Relaxed structures from a DFT study of (1,5-cyclooctadiene)dimethylplatinum adsorbed on α-cristobalite SiO2(101) with 4.9 single silanols per nm²

They can include metastable forms and reference structures, such as a clean host or a free molecule. Learned potentials proposed many of the starting structures, and made any amorphous part.

A slab (C10H34O64PtSi32), relaxed in r2SCAN+rVV10 with the first 40 atoms held:
141
Lattice="12.8567 0 0 -2.0524 12.6918 0 0 0 29" pbc="T T F"
H 7.08 2.814 5
H 3.353 5.987 5
H -0.375 9.16 5
H 8.755 12.333 5
H 1.73 0.184 5.474
H 10.859 3.357 5.474
H 7.132 6.53 5.474
H 3.405 9.703 5.474
O 5.86 1.102 6.332
O 2.133 4.275 6.332
O 11.262 7.448 6.332
O 7.535 10.621 6.332
Si 6.589 2.542 6.355
Si 2.862 5.715 6.355
Si -0.866 8.888 6.355
Si 8.264 12.061 6.355
Si 2.254 0.294 6.843
O 9.267 0.518 6.773
Si 11.383 3.467 6.843
O 5.539 3.691 6.773
Si 7.656 6.64 6.843
O 1.812 6.864 6.773
Si 3.929 9.813 6.843
O 10.941 10.037 6.773
O 0 2.816 6.898
O 9.129 5.989 6.898
O 5.402 9.162 6.898
O 1.675 12.335 6.898
Si 5.232 0.017 7.345
O 2.383 1.84 7.29
Si 1.505 3.19 7.345
O 11.512 5.013 7.29
Si 10.634 6.363 7.345
O 7.785 8.186 7.29
Si 6.907 9.536 7.345
O 4.058 11.358 7.29
O 7.806 2.577 7.414
O 4.078 5.75 7.414
O 0.351 8.923 7.414
O 9.48 12.096 7.414
Si 5.373 4.894 7.845
Si 1.652 8.065 7.848
Si 9.106 1.721 7.86
O 10.409 2.674 7.864
O 6.682 5.842 7.866
O 2.952 9.023 7.862
Si 10.78 11.236 7.855
O -0.776 12.193 7.863
O 5.247 0.653 8.829
O 1.524 3.833 8.821
O 10.673 6.974 8.837
O 6.94 10.174 8.826
O 5.126 4.323 9.332
O 1.469 7.477 9.338
O 8.921 1.19 9.38
O 10.59 10.659 9.353
O 0.052 2.172 10.228
O 5.475 8.509 10.226
Si 4.575 0.419 10.273
Si 0.838 3.59 10.254
O 9.208 5.328 10.275
Si 10.013 6.735 10.287
Si 6.271 9.919 10.266
O 1.711 11.711 10.254
O 3.583 1.645 10.616
O -0.172 4.802 10.588
O 8.998 7.955 10.587
O 5.258 11.132 10.601
Si 9.366 1.384 10.929
Si 5.631 4.527 10.852
Si 1.945 7.71 10.868
Si 11.053 10.867 10.894
O 7.089 3.86 11.016
O 3.414 7.093 11.123
O 10.844 0.795 11.187
O 5.795 6.087 11.239
O 2.067 9.281 11.213
O -0.331 10.266 11.151
O -1.705 12.438 11.258
O 5.739 0.409 11.399
Si 12.404 1.139 11.379
O 9.441 2.935 11.384
O 1.99 3.602 11.387
Si 8.596 4.316 11.381
O 11.156 6.745 11.431
Si 4.96 7.465 11.362
O 7.423 9.915 11.402
Si 1.218 10.644 11.379
Si 8.753 9.056 11.75
Si 3.323 2.771 11.752
O 4.582 3.781 11.831
Si -0.351 5.91 11.765
O 0.885 6.952 11.816
O 10.002 10.081 11.842
Si 5.01 12.242 11.754
O 8.324 0.558 11.856
O -0.182 1.829 12.834
O 8.695 5.121 12.79
O 5.186 8.151 12.825
O 1.452 11.279 12.858
H 0.738 1.806 13.139
O 2.955 2.082 13.18
H -0.427 4.215 13.207
O -0.483 5.177 13.203
H 8.714 7.356 13.184
H 6.071 8.048 13.2
O 8.443 8.285 13.152
H 2.365 11.279 13.175
O 4.682 11.496 13.166
H 6.429 2.473 13.303
H 5.002 10.591 13.264
H 3.542 1.398 13.516
H 8.29 4.691 13.578
H 10.474 3.345 13.983
H 5.73 4.991 13.967
H 8.971 1.576 14.422
C 6.294 2.329 14.378
H 6.511 1.283 14.616
H 5.249 2.551 14.608
C 10.462 3.068 15.039
C 6.176 5.109 14.956
H 6.625 6.105 15.03
H 11.366 2.467 15.197
C 9.241 2.218 15.258
Pt 7.512 3.613 15.427
H 11.178 5.057 15.38
H 8.997 5.911 15.498
H 5.358 5.056 15.683
C 10.518 4.353 15.887
C 9.169 5.008 16.076
H 7.902 1.166 16.507
C 8.632 1.969 16.475
H 10.966 4.153 16.862
C 8.311 4.777 17.137
H 7.543 5.523 17.326
C 9.149 2.453 17.812
H 10.235 2.53 17.779
C 8.524 3.79 18.255
H 8.92 1.7 18.568
H 7.548 3.591 18.705
H 9.134 4.246 19.045

A slab (C10H34O64PtSi32), relaxed in r2SCAN+rVV10 with the first 40 atoms held:
141
Lattice="12.8567 0 0 -2.0524 12.6918 0 0 0 29" pbc="T T F"
H 7.08 2.814 5
H 3.353 5.987 5
H -0.375 9.16 5
H 8.755 12.333 5
H 1.73 0.184 5.474
H 10.859 3.357 5.474
H 7.132 6.53 5.474
H 3.405 9.703 5.474
O 5.86 1.102 6.332
O 2.133 4.275 6.332
O 11.262 7.448 6.332
O 7.535 10.621 6.332
Si 6.589 2.542 6.355
Si 2.862 5.715 6.355
Si -0.866 8.888 6.355
Si 8.264 12.061 6.355
Si 2.254 0.294 6.843
O 9.267 0.518 6.773
Si 11.383 3.467 6.843
O 5.539 3.691 6.773
Si 7.656 6.64 6.843
O 1.812 6.864 6.773
Si 3.929 9.813 6.843
O 10.941 10.037 6.773
O 0 2.816 6.898
O 9.129 5.989 6.898
O 5.402 9.162 6.898
O 1.675 12.335 6.898
Si 5.232 0.017 7.345
O 2.383 1.84 7.29
Si 1.505 3.19 7.345
O 11.512 5.013 7.29
Si 10.634 6.363 7.345
O 7.785 8.186 7.29
Si 6.907 9.536 7.345
O 4.058 11.358 7.29
O 7.806 2.577 7.414
O 4.078 5.75 7.414
O 0.351 8.923 7.414
O 9.48 12.096 7.414
Si 9.101 1.72 7.845
Si 5.379 4.892 7.848
O 10.409 2.668 7.866
O 6.679 5.849 7.862
Si 1.65 8.063 7.855
O 2.952 9.02 7.864
Si 10.78 11.24 7.86
O -0.773 12.192 7.863
O 5.251 0.66 8.821
O 1.544 3.799 8.838
O 10.667 7.001 8.826
O 6.922 10.172 8.828
O 8.851 1.15 9.332
O 5.194 4.307 9.339
O 1.46 7.487 9.354
O 10.594 10.71 9.38
O 9.205 5.331 10.226
O 5.443 8.532 10.249
O 1.729 11.686 10.225
Si 4.565 0.414 10.253
O 0.078 2.152 10.274
Si 0.884 3.558 10.287
Si 9.999 6.742 10.267
Si 6.251 9.934 10.272
O 3.553 1.624 10.588
O -0.132 4.778 10.587
O 8.985 7.953 10.603
O 5.255 11.156 10.617
Si 9.355 1.35 10.853
Si 5.67 4.535 10.87
Si 1.923 7.694 10.894
Si 11.039 10.902 10.93
O 10.814 0.684 11.014
O 7.14 3.918 11.12
O 3.397 7.093 11.149
O 9.518 2.91 11.244
O 5.792 6.105 11.221
O -0.339 10.314 11.185
O 2.021 9.263 11.263
O 5.718 0.428 11.385
Si 12.32 1.141 11.381
O 2.025 3.567 11.432
Si 8.686 4.289 11.362
O 11.152 6.74 11.402
Si 4.946 7.47 11.378
O 7.414 9.924 11.398
Si 1.221 10.658 11.379
O -1.744 12.452 11.387
O 8.307 0.602 11.83
Si 3.375 2.732 11.766
O 4.611 3.773 11.816
Si -0.376 5.879 11.751
O 0.873 6.905 11.841
Si 8.737 9.065 11.755
Si 4.995 12.284 11.751
O 9.998 10.073 11.856
O 12.415 1.948 12.79
O 8.908 4.979 12.824
O 1.49 11.352 12.832
O 5.178 8.113 12.854
H 2.41 11.33 13.137
H 3.293 1.034 13.203
O 3.245 1.997 13.203
H -0.419 4.178 13.182
H 9.79 4.872 13.204
O -0.684 5.109 13.153
H 6.09 8.104 13.175
O 8.409 8.32 13.168
O 4.622 11.594 13.178
H 8.724 7.413 13.263
H 8.094 12 13.303
H 5.19 10.887 13.498
H 12.007 1.521 13.577
H 1.323 0.163 13.978
H 9.448 1.838 13.971
H 10.614 11.094 14.42
C 7.947 11.862 14.377
H 8.153 10.816 14.621
H 6.902 12.094 14.595
C 9.895 1.951 14.96
H 10.35 2.945 15.036
C -0.741 12.576 15.034
H 0.159 11.97 15.19
C 10.889 11.734 15.255
Pt 11.222 0.447 15.429
H 2.04 1.869 15.377
H -0.137 2.736 15.499
H 9.076 1.902 15.687
C 1.377 1.168 15.884
C 0.032 1.831 16.077
H 9.546 10.689 16.506
C 10.281 11.488 16.473
H 1.825 0.963 16.857
C 12.032 1.604 17.14
H 11.269 2.354 17.331
H -0.965 12.035 17.774
C 10.804 11.967 17.809
C 12.243 0.616 18.256
H 10.572 11.214 18.565
H 11.268 0.423 18.71
H 0.004 1.066 19.044

A slab (C10H34O64PtSi32), relaxed in r2SCAN+rVV10 with the first 40 atoms held:
141
Lattice="12.8567 0 0 -2.0524 12.6918 0 0 0 29" pbc="T T F"
H 7.08 2.814 5
H 3.353 5.987 5
H -0.375 9.16 5
H 8.755 12.333 5
H 1.73 0.184 5.474
H 10.859 3.357 5.474
H 7.132 6.53 5.474
H 3.405 9.703 5.474
O 5.86 1.102 6.332
O 2.133 4.275 6.332
O 11.262 7.448 6.332
O 7.535 10.621 6.332
Si 6.589 2.542 6.355
Si 2.862 5.715 6.355
Si -0.866 8.888 6.355
Si 8.264 12.061 6.355
Si 2.254 0.294 6.843
O 9.267 0.518 6.773
Si 11.383 3.467 6.843
O 5.539 3.691 6.773
Si 7.656 6.64 6.843
O 1.812 6.864 6.773
Si 3.929 9.813 6.843
O 10.941 10.037 6.773
O 0 2.816 6.898
O 9.129 5.989 6.898
O 5.402 9.162 6.898
O 1.675 12.335 6.898
Si 5.232 0.017 7.345
O 2.383 1.84 7.29
Si 1.505 3.19 7.345
O 11.512 5.013 7.29
Si 10.634 6.363 7.345
O 7.785 8.186 7.29
Si 6.907 9.536 7.345
O 4.058 11.358 7.29
O 7.806 2.577 7.414
O 4.078 5.75 7.414
O 0.351 8.923 7.414
O 9.48 12.096 7.414
Si 10.777 11.239 7.849
Si 9.106 1.719 7.851
O 10.407 2.676 7.863
Si 5.375 4.892 7.852
O 6.681 5.844 7.866
Si 1.65 8.067 7.852
O 2.956 9.018 7.866
O -0.773 12.189 7.864
O 5.279 0.636 8.832
O 1.55 3.834 8.821
O 10.642 6.981 8.839
O 6.933 10.163 8.828
O 8.926 1.139 9.345
O 5.152 4.326 9.349
O 10.555 10.675 9.343
O 1.449 7.518 9.361
O 0.11 2.127 10.194
Si 4.641 0.357 10.283
Si 0.885 3.546 10.255
O 9.203 5.34 10.302
Si 10.005 6.747 10.304
O 5.545 8.463 10.271
Si 6.301 9.901 10.284
O 1.813 11.628 10.251
O 3.589 1.541 10.608
O -0.142 4.738 10.607
O 5.263 11.089 10.628
O 9.018 7.967 10.671
Si 9.415 1.346 10.876
Si 5.654 4.481 10.88
Si 1.941 7.68 10.893
Si 11.091 10.863 10.858
O -0.296 10.217 10.996
O 10.893 0.736 11.101
O 7.124 3.851 11.05
O 3.417 7.057 11.087
Si 12.439 1.104 11.344
O 9.523 2.911 11.258
O 5.752 6.03 11.333
O -1.625 12.424 11.26
O 5.794 0.387 11.412
O 2.044 3.54 11.385
Si 8.648 4.264 11.384
O 11.186 6.719 11.412
Si 4.961 7.437 11.38
O 2.052 9.225 11.364
O 7.471 9.943 11.393
Si 1.221 10.613 11.367
Si 3.357 2.666 11.744
O 8.378 0.553 11.822
O 4.625 3.666 11.832
Si -0.352 5.854 11.762
O 0.914 6.863 11.839
Si 8.8 9.112 11.805
Si 5.072 12.224 11.776
O 10.079 10.096 11.85
O -0.204 1.827 12.795
O 5.212 8.201 12.795
O 1.334 11.37 12.806
O 8.698 4.874 12.884
H 0.694 1.771 13.15
O 3.025 1.942 13.168
H -0.515 4.164 13.209
O -0.582 5.127 13.197
H 9.529 5.231 13.213
O 4.853 11.524 13.219
H 3.335 1.032 13.264
H 3.225 5.491 13.278
O 8.612 8.483 13.284
H 5.089 10.593 13.284
H 7.714 8.219 13.505
H 1.789 10.904 13.52
H 4.785 7.909 13.629
H 2.999 9.459 13.97
H 2.209 4.371 14.146
H 1.663 6.985 14.227
C 2.923 5.192 14.286
H 4.808 4.166 14.352
C 2.224 6.363 14.917
C 2.778 9.37 15.041
C 4.157 4.684 15.057
H 1.697 9.248 15.17
H 5.488 9.778 15.207
H 5.897 6.037 15.256
H 3.108 10.29 15.53
C 4.952 5.782 15.728
Pt 3.814 7.718 15.718
H 3.864 3.94 15.799
H 6.412 8.36 15.754
C 5.479 8.919 15.879
C 1.988 6.527 16.268
H 1.281 7.298 16.558
H 2.271 4.502 16.895
H 5.469 9.321 16.899
C 4.768 6.211 17.033
C 2.327 5.501 17.327
H 5.59 6.747 17.5
C 3.702 5.731 17.982
H 1.563 5.538 18.105
H 4.034 4.815 18.487
H 3.598 6.487 18.765

A slab (C10H34O64PtSi32), relaxed in r2SCAN+rVV10 with the first 40 atoms held:
141
Lattice="12.8567 0 0 -2.0524 12.6918 0 0 0 29" pbc="T T F"
H 7.08 2.814 5
H 3.353 5.987 5
H -0.375 9.16 5
H 8.755 12.333 5
H 1.73 0.184 5.474
H 10.859 3.357 5.474
H 7.132 6.53 5.474
H 3.405 9.703 5.474
O 5.86 1.102 6.332
O 2.133 4.275 6.332
O 11.262 7.448 6.332
O 7.535 10.621 6.332
Si 6.589 2.542 6.355
Si 2.862 5.715 6.355
Si -0.866 8.888 6.355
Si 8.264 12.061 6.355
Si 2.254 0.294 6.843
O 9.267 0.518 6.773
Si 11.383 3.467 6.843
O 5.539 3.691 6.773
Si 7.656 6.64 6.843
O 1.812 6.864 6.773
Si 3.929 9.813 6.843
O 10.941 10.037 6.773
O 0 2.816 6.898
O 9.129 5.989 6.898
O 5.402 9.162 6.898
O 1.675 12.335 6.898
Si 5.232 0.017 7.345
O 2.383 1.84 7.29
Si 1.505 3.19 7.345
O 11.512 5.013 7.29
Si 10.634 6.363 7.345
O 7.785 8.186 7.29
Si 6.907 9.536 7.345
O 4.058 11.358 7.29
O 7.806 2.577 7.414
O 4.078 5.75 7.414
O 0.351 8.923 7.414
O 9.48 12.096 7.414
Si 9.108 1.719 7.848
Si 1.648 8.064 7.849
Si 10.78 11.237 7.849
O 10.407 2.678 7.864
Si 5.377 4.893 7.855
O 6.681 5.847 7.864
O 2.952 9.018 7.864
O -0.775 12.194 7.863
O 5.237 0.647 8.835
O 1.532 3.848 8.813
O 10.634 7.007 8.826
O 6.946 10.17 8.824
O 8.944 1.128 9.344
O 1.434 7.476 9.336
O 10.591 10.654 9.342
O 5.189 4.337 9.363
O 0.073 2.188 10.224
Si 4.6 0.414 10.3
Si 0.857 3.605 10.25
O 9.194 5.387 10.296
Si 9.989 6.799 10.29
O 5.469 8.539 10.267
Si 6.281 9.941 10.269
O 1.765 11.69 10.298
O -0.163 4.807 10.587
O 8.991 8.017 10.642
O 5.265 11.163 10.565
O 3.597 1.628 10.663
Si 9.424 1.368 10.871
Si 5.673 4.544 10.896
Si 1.948 7.67 10.858
Si 11.095 10.881 10.864
O 3.419 7.038 11.042
O 7.137 3.909 11.129
O -0.304 10.235 11.093
O 10.893 0.765 11.164
O 9.524 2.938 11.218
O 2.089 9.236 11.232
O -1.619 12.454 11.2
O 5.797 6.105 11.294
O 5.781 0.422 11.411
Si 12.453 1.129 11.36
O 2.02 3.622 11.37
Si 8.678 4.306 11.39
O 11.174 6.805 11.39
Si 4.941 7.471 11.371
O 7.431 9.966 11.4
Si 1.237 10.602 11.384
Si -0.377 5.926 11.743
Si 5.067 12.26 11.735
O 8.37 0.595 11.83
Si 3.342 2.784 11.773
O 0.911 6.9 11.833
Si 8.778 9.149 11.792
O 10.035 10.161 11.843
O 4.625 3.765 11.855
O -0.14 1.784 12.832
O 8.841 4.895 12.892
O 5.165 8.083 12.86
O 1.406 11.194 12.887
H 4.987 9.02 13.014
H 0.778 1.759 13.14
O 4.873 11.397 13.101
O 2.934 2.159 13.216
H 9.73 5.134 13.182
O -0.719 5.196 13.159
H 2.3 11.177 13.247
H -0.35 4.318 13.3
O 8.633 8.512 13.271
H 7.842 7.99 13.438
H 10.191 1.978 13.592
H 3.598 1.683 13.731
H 7.878 2.36 13.861
H 7.743 12.375 13.85
H 4.949 11.872 13.959
H 5.585 1.915 14.19
H 4.807 0.345 14.574
C 9.862 1.708 14.594
C 10.054 0.193 14.782
C 8.432 2.154 14.772
C 5.405 1.171 14.974
H 9.061 12.661 14.961
H 10.506 2.266 15.274
H 3.556 11.047 15.524
Pt 7.196 0.528 15.771
H 4.827 1.644 15.775
H 6.971 11.225 15.775
H 6.991 3.218 15.892
C 7.163 12.289 15.879
C 7.904 2.632 15.954
C 4.194 11.472 16.304
H 4.891 10.698 16.636
C 8.944 0.174 17.111
H 3.538 11.724 17.144
H 10.514 1.628 17.167
C 8.623 2.707 17.276
H 9.216 3.629 17.325
C 9.519 1.491 17.59
H 6.483 12.216 17.879
H 7.863 2.796 18.056
H 9.655 1.437 18.672
